Relaxed structures: amorphous Al38Hf38Ta24 oxide

A learned potential made each cell by melting and quenching, and DFT then relaxed it at 0 K.

A cell of the glass, with its volume free (Al12Hf13O64Ta8), relaxed in r2SCAN+rVV10:
97
Lattice="10.4991 0 0 0 10.4991 0 0 0 10.4991" pbc="T T T"
O 0.612 8.451 0.037
O 3.372 1.195 0.088
O 5.774 2.501 0.074
O 1.784 6.034 0.215
O 8.357 1.961 0.275
Al 5.271 4.272 0.54
O 6.241 0.001 0.826
Al 0.344 5.071 0.853
Ta 2.136 7.876 0.906
Al 9.834 1.556 1.3
Hf 6.839 6.543 1.325
O 6.872 4.537 1.391
O 4.741 5.882 1.421
Al 7.575 2.985 1.48
Hf 4.711 1.428 1.7
Ta 7.548 9.462 1.84
O 8.477 7.767 1.888
O 4.384 3.483 1.974
O 1.706 4.07 1.99
O 9.106 0.157 2.242
O 9.241 3.143 2.199
O 1.982 9.1 2.313
O 10.378 5.965 2.359
O 6.071 8.175 2.487
O 0.599 1.373 2.608
O 6.593 2.079 2.618
Ta 3.391 5.034 2.577
O 2.501 6.738 2.677
O 3.092 1.605 3.079
O 5.085 0.123 3.207
Al 1.708 2.692 3.155
O 7.542 6.034 3.422
Ta 9.378 6.726 3.688
O 10.349 8.524 3.678
O 7.396 9.906 3.776
Ta 10.419 10.445 3.789
Al 9.376 3.461 3.917
Al 5.699 8.965 4.113
O 4.63 5.49 4.162
Hf 2.014 8.141 4.19
O 2.758 4.02 4.289
O 3.873 8.708 4.429
Hf 6.661 1.237 4.486
O 0.514 3.008 4.46
O 1.657 10.254 4.534
Hf 3.6 0.39 4.64
Al 6.256 6.122 4.593
O 9.533 5.019 4.702
O 8.186 2.593 4.827
O 4.84 2.349 4.986
O 1.043 6.5 5.058
O 6.479 7.719 5.259
O 9.66 0.497 5.372
O 5.491 10.21 5.472
Ta 4.345 4.028 5.619
O 9.228 7.423 5.621
Hf 0.946 4.56 5.736
O 6.197 4.847 5.826
O 1.696 8.479 6.445
O 3.286 0.642 6.586
O 7.009 1.199 6.551
Hf 8.881 1.888 6.743
O 2.786 4.49 6.74
Al 0.275 7.408 6.689
O 10.3 3.39 7.026
Hf 7.755 7.789 7.009
Al 5.723 10.362 7.19
Al 2.614 9.704 7.339
O 5.027 3.579 7.505
O 0.573 5.802 7.609
O 8.257 5.923 7.715
O 5.981 6.779 7.654
O 4.292 9.118 7.807
Ta 6.566 4.849 7.869
O 9.698 8.329 7.878
O 6.971 9.347 7.968
O 7.918 3.44 8.106
O 9.009 0.724 8.374
O 5.531 0.85 8.617
O 2.359 2.544 8.592
O 1.57 10.282 8.627
Hf 9.583 4.666 8.67
O 3.536 6.427 8.668
Hf 2.302 4.79 8.933
Ta 4.809 7.708 9.01
Hf 4.299 2.338 9.053
Hf 10.15 9.686 9.309
Hf 7.295 0.67 9.635
O 6.099 5.063 9.612
Al 1.821 1.226 9.671
O 0.647 3.992 9.852
O 3.799 4.096 10.01
O 6.28 7.658 10.268
O 3.624 8.43 10.437
O 0.323 0.962 10.479
O 9.241 5.424 10.479
O 8.441 9.675 10.466

A cell of the glass, with its volume free (Al14Hf13O67Ta8), relaxed in r2SCAN+rVV10:
102
Lattice="10.6521 0 0 0 10.6521 0 0 0 10.6521" pbc="T T T"
O 4.888 0.601 0.119
O 10.633 3.709 0.251
O 2.836 3.867 0.274
Ta 0.852 9.8 0.345
Hf 1.419 2.275 0.516
O 4.307 5.836 0.702
O 5.76 8.27 0.934
O 1.115 5.908 1.043
O 8.187 4.195 1.068
O 9.214 6.787 1.273
O 5.946 2.438 1.384
O 6.482 10.476 1.705
O 3.002 1.639 1.793
Ta 2.764 5.459 1.83
Hf 10.169 4.841 1.876
O 1.29 9.438 2.08
Ta 4.793 1.114 2.243
Al 7.446 3.086 2.224
O 8.4 1.602 2.417
O 0.571 1.721 2.45
O 1.653 3.954 2.647
Al 5.838 8.864 2.606
O 4.243 9.864 2.577
O 2.86 7.257 2.679
O 7.757 8.918 2.925
Al 7.822 0.073 3.027
Ta 8.915 7.396 3.08
Al 2.693 9.098 3.079
O 4.019 5.03 3.267
O 9.352 3.64 3.364
O 10.37 6.047 3.475
Al 9.802 1.855 3.62
O 6.597 3.814 3.649
Ta 2.081 2.249 3.736
O 4.231 2.381 3.669
O 7.75 6.212 3.776
O 5.382 7.74 3.829
O 6.331 0.614 3.976
O 2.392 0.384 4.063
O 9.236 0.196 4.274
O 10.214 8.239 4.288
Al 4.952 3.905 4.392
Hf 3.855 6.798 4.533
O 2.857 8.642 4.802
O 0.446 2.258 4.919
Hf 8.141 4.488 4.897
O 1.806 5.933 5.064
Al 0.207 6.668 5.131
O 8.1 2.409 5.431
O 4.392 5.132 5.608
Ta 6.587 1.362 5.718
O 2.7 2.887 5.655
O 8.028 8.786 5.689
Hf 9.932 9.586 5.797
O 5.473 2.853 5.949
Hf 2.824 10.288 5.931
O 9.545 5.753 5.999
O 4.566 0.569 6.159
O 0.85 0.125 6.292
O 7.185 4.878 6.534
O 0.468 7.92 6.531
Hf 2.593 4.888 6.579
O 5.604 8.343 6.814
Al 4.098 2.227 6.983
O 3.177 6.91 7.023
Ta 0.828 2.048 7.096
O 0.642 4.022 7.065
O 7.096 0.275 7.196
Ta 7.277 8.959 7.339
Al 8.421 5.694 7.386
O 2.607 1.198 7.556
O 9.852 1.574 7.822
O 2.949 9.211 7.761
O 9.32 9.606 7.799
O 3.738 3.754 7.85
Al 4.372 7.952 7.965
O 7.979 7.253 8.058
Hf 1.502 7.546 8.165
O 4.909 1.664 8.593
O 2.039 5.553 8.693
O 8.803 4.691 8.872
O 1.236 2.688 9.027
Hf 3.675 0.141 9.068
Hf 0.271 4.529 9.083
O 4.753 6.6 9.07
O 10.427 6.704 9.08
Hf 8.981 0.376 9.291
O 4.92 9.211 9.274
Hf 3.993 4.714 9.53
O 7.478 9.345 9.574
O 5.91 3.881 9.817
O 7.516 1.493 9.876
O 1.671 8.537 9.917
Hf 8.8 7.55 9.96
Al 5.89 2.07 10.101
Al 7.52 4.587 10.146
O 2.222 0.439 10.382
O 7.154 6.313 10.366
O 10.508 0.857 10.565
Al 5.519 6.87 10.649
O 9.712 9.211 10.645
Al 6.049 9.781 10.647

A cell of the glass, with its volume free (Al13Hf13O68Ta9), relaxed in r2SCAN+rVV10:
103
Lattice="10.6669 0 0 0 10.6669 0 0 0 10.6669" pbc="T T T"
O 5.76 5.585 0.124
Al 2.856 7.841 0.085
O 9.866 9.328 0.326
O 4.176 3.298 0.391
O 8.362 7.195 0.375
Ta 10.327 7.515 0.6
O 7.021 2.494 0.713
O 0.019 5.421 0.692
O 9.195 1.147 0.754
Hf 5.712 9.469 0.78
O 3.742 9.188 0.866
O 3.525 6.18 1.065
Ta 0.425 1.205 1.263
O 1.545 7.7 1.287
O 2.497 1.034 1.378
O 5.156 0.987 1.417
O 0.41 2.971 1.623
Al 3.786 2.138 1.785
O 6.104 7.781 1.882
Al 5.084 6.338 1.961
O 7.18 9.954 2.169
O 8.587 4.29 2.344
Hf 6.988 1.309 2.459
Al 2.366 6.649 2.48
Hf 10.568 4.667 2.608
O 10.188 6.885 2.586
O 0.415 0.054 2.727
O 1.946 5 2.808
O 5.863 5.099 2.85
Al 7.358 8.376 3.132
O 3.941 6.852 3.353
O 3.694 2.729 3.493
O 8.624 1.138 3.686
Ta 7.402 4.615 3.734
O 6.482 2.876 3.795
O 9.116 8.904 3.751
Al 9.817 10.523 3.84
O 7.822 6.632 3.919
O 5.816 0.651 4.117
Al 2.388 3.837 4.052
O 1.567 7.389 4.063
O 0.757 3.209 4.164
Ta 10.273 7.406 4.499
O 6.428 8.594 4.605
O 10.294 5.552 4.684
Al 4.971 2.171 4.783
O 8.864 3.486 4.881
Ta 3.287 7.38 5.117
O 3.798 9.093 5.096
O 10.053 0.261 5.548
Ta 8.475 1.748 5.612
O 2.361 4.707 5.612
O 7.038 4.959 5.767
Hf 6.955 7.043 5.837
Hf 5.579 10.136 5.771
O 4.232 1.029 5.992
O 4.724 3.637 5.976
Hf 0.07 3.939 5.965
O 4.887 6.623 5.981
O 0.387 8.594 5.97
O 8.874 7.672 6.148
O 7.769 10.512 6.117
O 6.891 2.398 6.428
Ta 9.328 9.47 6.779
O 9.721 2.352 6.897
O 2.631 7.29 6.963
O 6.274 8.519 7.12
O 1.427 2.869 7.238
Ta 6.139 4.018 7.23
Hf 3.09 3.922 7.39
O 10.516 5.204 7.456
O 2.197 0.444 7.73
Hf 1.833 9.113 7.722
O 3.915 9.298 7.724
O 5.818 0.259 7.798
Al 4.014 0.659 7.815
Hf 4.638 7.4 7.934
O 6.81 6.127 7.969
O 0.003 10.058 8.003
Hf 0.419 1.449 8.326
O 4.281 2.475 8.279
O 4.668 4.987 8.291
O 8.401 9.288 8.529
Al 6.639 9.586 8.581
O 6.796 3.137 8.888
O 9.014 1.142 8.956
O 2.345 4.621 9.262
Hf 0.358 5.042 9.346
O 3.58 6.876 9.502
O 0.21 7.122 9.512
O 10.529 3.073 9.567
O 4.117 0.456 9.736
O 6.002 8.201 9.663
O 2.072 9.081 9.709
O 8.542 4.874 9.751
Ta 7.246 6.246 9.89
Hf 5.417 1.996 10.046
Hf 8.54 2.791 10.048
Al 8.798 10.422 10.075
O 1.08 0.738 10.157
Al 3.904 5.131 10.178
O 6.936 10.567 10.182
Al 2.714 10.538 10.621

A cell of the glass, with its volume free (Al14Hf13O67Ta8), relaxed in r2SCAN+rVV10:
102
Lattice="10.6459 0 0 0 10.6459 0 0 0 10.6459" pbc="T T T"
O 0.37 4.854 0.096
Al 3.619 4.752 0.217
Ta 7.53 8.445 0.178
O 8.192 5.365 0.401
Al 6.172 2.65 0.577
Hf 9.183 3.664 0.631
O 4.972 5.825 0.754
Al 3.872 7.308 0.796
O 6.172 0.919 0.898
O 2.473 6.357 0.922
Hf 4.676 10.123 0.994
Al 6.721 5.769 1.291
O 10.41 7.18 1.316
O 9.662 1.449 1.39
O 2.611 4.067 1.538
O 8.519 9.422 1.601
O 7.566 2.827 1.811
O 6.829 7.472 1.777
O 1.512 1.833 2.044
O 4.376 8.326 2.111
Hf 7.685 0.642 2.235
O 3.824 0.718 2.212
O 5.138 3.201 2.191
Hf 1.091 5.64 2.177
O 10.024 4.407 2.39
Ta 3.302 2.541 2.471
O 0.33 10.011 2.472
Ta 10.142 8.421 2.85
O 7.056 5.101 2.917
O 6.214 9.83 2.943
Ta 0.105 1.263 3.164
Al 6.565 3.378 3.353
O 1.068 7.476 3.439
O 9.145 6.703 3.567
Ta 5.762 7.787 3.579
O 6.428 1.49 3.746
Al 8.861 4.863 3.66
O 8.894 0.856 3.864
O 3.101 2.93 4.238
O 1.695 5.234 4.199
O 0.255 2.728 4.321
O 8.151 3.38 4.334
O 4.734 6.349 4.302
Al 5.43 0.038 4.39
O 0.757 0.28 4.721
O 9.509 8.957 4.687
O 7.135 7.48 4.79
O 5.021 8.983 4.902
O 3.784 0.541 4.968
O 5.726 3.607 5.022
O 9.732 5.167 5.339
O 2.501 8.856 5.319
Hf 1.685 6.923 5.436
Hf 7.849 1.754 5.454
Ta 8.954 7.062 5.509
Hf 1.464 3.679 5.595
Al 5.086 5.148 5.565
Hf 4.367 2.266 5.937
Ta 2.045 0.015 5.966
O 6.04 0.773 6.027
O 3.68 4.253 6.315
O 0.037 7.516 6.279
O 2.293 1.914 6.433
Al 4.046 8.608 6.366
Al 9.7 9.611 6.529
O 8.989 0.612 6.732
O 7.981 5.872 6.795
O 3.219 7.142 6.85
Al 9.242 4.489 6.985
O 1.612 5.282 7
O 8.383 8.419 6.98
O 8.144 3.045 7.095
O 0.067 3.327 7.112
O 5.348 5.867 7.192
O 0.736 9.956 7.275
O 5.52 8.702 7.454
O 3.361 9.939 7.505
Al 3.416 5.544 7.58
Hf 6.803 7.184 7.804
O 4.568 1.873 7.879
Hf 5.304 10.547 8.329
O 6.958 0.828 8.52
O 9.827 5.267 8.524
Ta 8.538 1.712 8.596
Hf 0.986 4.057 8.821
Hf 2.039 9.313 9.12
O 2.991 5.03 9.203
O 1.096 7.624 9.196
Al 3.704 2.13 9.38
O 2.053 2.505 9.354
O 9.321 0.268 9.509
O 10.162 2.615 9.724
O 6.639 7.036 9.74
O 8.949 8.144 9.692
O 4.062 0.465 9.904
O 7.611 2.812 9.996
Hf 10.248 6.654 9.959
O 6.211 9.555 10.145
O 3.618 8.645 10.315
O 1.248 10.523 10.344
O 4.638 3.224 10.405
Al 10.582 0.966 10.52

A cell of the glass, with its volume free (Al12Hf13O64Ta8), relaxed in r2SCAN+rVV10:
97
Lattice="10.4344 0 0 0 10.4344 0 0 0 10.4344" pbc="T T T"
O 6.028 8.422 0.07
O 5.295 5.816 0.297
Hf 7.186 2.187 0.482
Hf 3.772 1.751 0.588
O 10.089 5.692 0.654
O 2.583 6.237 0.757
O 0.375 3.407 0.995
O 1.664 9.258 1.033
Al 6.181 7.04 1.132
O 4.56 10.25 1.096
O 7.178 0.416 1.396
O 9.444 9.138 1.537
Hf 8.838 4.371 1.688
Al 1.17 5.911 1.674
O 6.878 3.81 1.802
O 7.652 6.338 1.805
O 2.438 1.822 2.128
O 5.167 2.106 2.082
O 8.969 2.226 2.072
Al 0.608 2.164 2.249
O 0.365 7.199 2.554
O 5.302 7.901 2.566
Ta 5.803 10.075 2.633
O 0.359 0.477 2.731
Hf 8.747 0.311 2.913
Hf 1.126 9.013 2.946
Hf 8.785 7.419 3.043
O 1.725 4.998 3.095
O 4.832 5.259 3.066
O 7.431 9.001 3.08
Ta 5.639 3.57 3.262
O 9.453 5.014 3.472
O 4.384 0.151 3.751
O 6.903 0.812 3.885
O 2.799 7.544 3.894
O 0.845 2.684 3.992
Ta 4.517 6.94 4.038
Hf 2.823 1.416 4.11
O 9.862 8.908 4.226
O 7.028 3.7 4.492
O 2.104 9.917 4.463
O 4.17 2.985 4.569
Ta 0.613 4.774 4.571
O 9.138 1.086 4.834
O 8.013 7.064 4.864
O 0.21 6.421 5.28
O 4.735 8.328 5.402
Al 2.987 8.874 5.544
Al 7.547 0.555 5.577
Al 0.074 1.88 5.626
O 5.016 5.759 5.622
O 1.826 1.527 5.908
O 9.913 3.585 5.928
Hf 9.34 7.927 5.951
O 5.904 0.273 6.231
O 2.035 4.462 6.156
Hf 7.873 3.752 6.285
Hf 4.052 4.002 6.415
O 2.098 7.743 6.553
O 8.389 9.674 6.589
O 5.931 3.383 6.889
Al 5.223 9.252 6.946
O 3.478 9.916 6.944
O 7.744 1.74 7.014
O 7.55 5.446 7.158
Al 5.935 6.145 7.192
O 10.328 1.205 7.449
O 3.789 2.258 7.426
O 6.188 7.841 7.595
Al 1.226 4.398 7.735
O 10.112 7.167 7.701
Hf 5.638 1.587 7.803
Hf 2.079 0.941 7.864
Al 8.812 0.42 7.984
O 4.554 5.323 8.066
O 10.018 4.518 8.406
Ta 1.854 7.754 8.377
O 1.161 9.555 8.545
O 1.501 2.866 8.562
O 1.985 5.745 8.634
O 5.752 9.996 8.64
Al 7.106 8.551 9.085
O 3.521 8.062 9.221
O 8.728 9.449 9.178
Ta 9.532 6.222 9.28
O 8.407 1.527 9.415
O 3.348 0.504 9.487
O 7.876 6.924 9.508
Hf 10.11 2.717 9.617
O 5.576 2.102 9.787
Ta 3.695 5.416 9.935
O 0.427 7.6 9.888
Al 4.526 9.443 9.926
O 8.402 3.827 10.211
O 0.416 0.929 10.274
O 3.46 3.662 10.411
Ta 0.094 9.507 10.425

A cell of the glass, with its volume free (Al12Hf13O64Ta8), relaxed in r2SCAN+rVV10:
97
Lattice="10.4637 0 0 0 10.4637 0 0 0 10.4637" pbc="T T T"
O 7.208 8.727 0.016
O 3.856 3.453 0.062
O 2.13 5.452 0.197
Al 1.019 8.542 0.199
Hf 4.479 5.374 0.29
O 9.739 7.925 0.306
O 1.002 2.094 0.448
O 5.882 1.558 0.503
O 0.226 10.247 0.459
Al 2.711 2.318 0.93
O 8.187 6.192 1.152
O 4.547 9.581 1.171
Al 6.093 8.778 1.307
Hf 9.801 1.451 1.496
O 5.952 4.298 1.465
O 5.79 7.039 1.543
O 8.551 10.285 1.715
Al 6.367 2.551 1.827
O 1.491 8.11 1.824
Al 9.528 7.137 1.867
O 3.077 1.139 2.244
O 8.113 2.498 2.155
O 3.708 5.897 2.179
Hf 1.848 5.244 2.325
Al 6.972 5.524 2.267
O 2.271 3.339 2.43
O 0.024 5.932 2.703
O 6.432 9.472 2.922
Al 4.808 6.941 3.025
O 0.402 0.221 3.05
O 0.001 2.649 3.102
Hf 4.516 10.455 3.128
Al 1.319 9.15 3.215
O 5.568 1.836 3.331
O 8.171 4.711 3.258
O 9.302 8.058 3.371
Hf 8.263 9.857 3.641
Ta 1.702 1.7 3.667
O 6.083 6.036 3.788
O 4.214 8.346 3.776
Ta 8.752 3.154 4.071
O 2.593 10.2 4.053
O 8.425 1.209 4.414
O 1.95 5.452 4.366
O 1.41 8.016 4.583
Hf 10.459 6.55 4.737
O 3.222 2.263 4.838
O 10.005 4.217 5.149
O 7.027 3.532 5.224
Al 6.259 5.149 5.283
O 4.92 0.127 5.365
O 0.947 1.674 5.445
Hf 5.274 2.306 5.381
O 4.627 4.382 5.456
Hf 3.179 8.755 5.527
O 8.558 6.086 5.619
Al 3.05 5.17 5.7
O 7.233 9.058 5.741
O 9.678 8.3 5.977
O 6.21 6.359 6.549
O 3.364 6.739 6.473
Ta 2.247 2.301 6.729
Ta 7.987 7.546 6.749
O 6.574 1.414 6.766
O 1.979 9.625 6.791
O 2.119 4.203 6.917
O 0.583 6.277 6.873
O 4.624 8.68 6.934
Hf 9.625 4.73 7.113
Ta 6.055 10.002 7.087
O 4.113 2.201 7.265
O 9.141 2.785 7.297
Hf 0.482 8.617 7.545
Ta 4.848 6.98 7.974
O 8.29 5.8 8.11
O 6.582 8.116 8.107
O 1.518 1.754 8.27
Ta 7.91 1.91 8.325
O 7.685 10.429 8.278
O 8.967 8.123 8.414
O 10.383 10.206 8.551
O 5.029 0.019 8.73
O 3.731 5.429 8.676
Ta 1.723 5.59 8.743
O 6.567 3.073 8.808
O 0.262 4.488 8.847
O 1.154 7.353 9.115
Hf 4.848 2.041 9.365
O 5.983 6.011 9.491
O 4.217 7.946 9.464
Al 1.305 0.656 9.662
Hf 7.797 6.899 9.741
O 2.151 9.476 9.674
Al 3.871 9.703 9.95
O 8.789 1.498 10.015
Hf 8.868 9.82 9.953
O 3.207 1.069 10.137
